Relaxed surfaces of BaCu2O4 (Imma)

Miller indices refer to the conventional cell with roughly a = 9.2 Å, b = 5.3 Å, c = 9.0 Å. A slab's termination, or an adsorbate's site, needn't be the most stable one. Unless it was free, the lattice is the bulk crystal's, which may come from another functional.

A (031) slab (12 Ba, 24 Cu and 48 O atoms), relaxed in r2SCAN+U with the first 35 atoms held:
84
Lattice="9.1931 0 0 -4.5966 13.6854 0 0 0 27.7267" pbc="T T F"
O 4.597 10.518 11.783
O -1.237 9.297 11.97
O 1.237 9.297 11.97
O 4.597 8.077 12.158
Cu 4.597 0.323 12.394
Cu 0 0.388 12.382
O 0 6.108 12.549
O 3.36 4.909 12.843
O 5.833 4.909 12.843
Ba -2.298 11.752 12.843
Ba 2.298 11.752 12.843
O 0 3.71 13.138
Cu 0 9.43 13.305
Cu 4.597 9.495 13.292
O 4.597 1.741 13.529
O 1.237 0.521 13.716
O 7.957 0.521 13.716
O 0 12.986 13.903
Cu 0 5.232 14.14
Cu 4.597 5.297 14.127
O 4.597 11.017 14.295
Ba 2.298 2.975 14.589
Ba 6.895 2.975 14.589
O -1.237 9.818 14.589
O 1.237 9.818 14.589
O 4.597 8.619 14.883
Cu 4.597 0.719 15.038
Cu 0 0.654 15.051
O 0 6.65 15.275
O 3.36 5.43 15.462
O 5.833 5.43 15.462
O 0 4.21 15.649
Cu 4.597 10.141 15.886
Cu 0 10.206 15.873
O 4.597 2.241 16.041
O 0 2.765 8.074
O 4.597 0.865 8.438
Cu 0 4.201 9.007
O 4.597 7.729 9.39
Cu 4.597 5.892 9.47
Ba 2.305 2.035 9.565
Ba 6.888 2.035 9.565
Cu 0 13.505 9.8
O 0 5.685 10.059
O 3.332 4.6 10.176
O 5.862 4.6 10.176
O 0 3.144 10.512
Cu 4.597 9.074 10.572
Cu 4.597 12.236 10.772
O 4.597 1.323 10.892
Cu 0 10.499 11.07
O -3.282 13.656 11.125
O 3.282 13.656 11.125
O 0 12.419 11.278
Ba -2.212 6.944 11.356
Ba 2.212 6.944 11.356
Cu 4.597 4.575 11.515
Cu 0 4.61 11.555
O 1.284 1.02 16.33
O 7.909 1.02 16.33
Ba -2.279 7.922 16.461
Ba 2.279 7.922 16.461
O 0 13.459 16.6
Cu 0 5.637 16.758
Cu 4.597 5.561 16.779
O 4.597 11.602 16.987
O -1.283 10.368 17.199
O 1.283 10.368 17.199
O 4.597 9.084 17.384
Cu 4.597 1.297 17.574
Cu 0 1.42 17.56
O 0 7.033 17.739
Ba -2.309 12.84 18.309
Ba 2.309 12.84 18.309
O 3.905 6.123 18.363
O 5.288 6.123 18.363
Cu 4.597 10.541 18.449
Cu 0 10.477 18.492
O 4.597 0.404 19.021
O 0.692 1.519 19.24
O 8.501 1.519 19.24
O 4.597 11.911 19.457
O -0.69 11.035 20.081
O 0.69 11.035 20.081
